Relaxed structures from a DFT study of a free-standing (101) film of 3 cation layers cut from rutile (P42/mnm) TiO2; bare

They can include metastable forms, forms that only their symmetry keeps from distorting, and reference structures, such as a clean host or a free molecule. Many lattices were held, and may come from another functional. Learned potentials proposed many of the starting structures, and made any amorphous part.

A film (12 O and 6 Ti atoms), relaxed in r2SCAN+rVV10:
18
Lattice="4.5839 0 0 0 5.4515 0 0 0 20.3" pbc="T T F"
O 3.6 1.012 6.983
O 3.275 3.739 6.981
Ti 4.419 2.397 7.747
Ti 2.453 5.122 7.747
O 1.399 1.409 8.419
O 0.892 4.134 8.422
O 3.694 2.551 9.439
O 3.178 5.276 9.438
Ti 4.582 4.134 10.149
Ti 2.291 1.408 10.15
O 0.887 0.266 10.86
O 1.402 2.992 10.861
O 3.18 1.408 11.88
O 3.689 4.135 11.878
Ti 0.162 0.418 12.553
Ti 2.126 3.145 12.552
O 0.978 1.805 13.315
O 1.306 4.531 13.319
